Relaxed structures: Cu3Al with Au on 4 of 18 Cu sites

The cell and atoms relaxed within their starting symmetry. The learned potential PET-MAD chose the sites of any additives.

The crystal (Al6Au4Cu14), relaxed in r2SCAN:
24
Lattice="6.3048 0.0028 -0.0287 2.9136 6.1486 0.0081 0.4468 1.3025 8.1192" pbc="T T T"
Au 5.731 1.392 0.202
Cu 6.553 5.863 0.347
Al 4.06 5.614 0.857
Au 2.01 3.941 1.119
Cu 5.67 3.697 1.51
Al 3.695 2.006 1.777
Cu 1.141 1.717 2.279
Cu 8.386 6.176 2.523
Au 5.747 5.94 2.942
Cu 3.66 4.274 3.222
Al 7.453 4.011 3.652
Au 5.39 2.34 3.826
Cu 2.764 2.085 4.335
Al 3.705 6.515 4.571
Cu 7.426 6.226 5.03
Cu 5.381 4.607 5.248
Cu 2.819 4.329 5.653
Cu 7.162 2.651 5.835
Al 4.461 2.385 6.299
Cu 5.381 6.86 6.523
Cu 9.121 6.567 6.894
Al 7.083 4.923 7.153
Cu 4.497 4.686 7.589
Cu 2.513 2.938 7.816
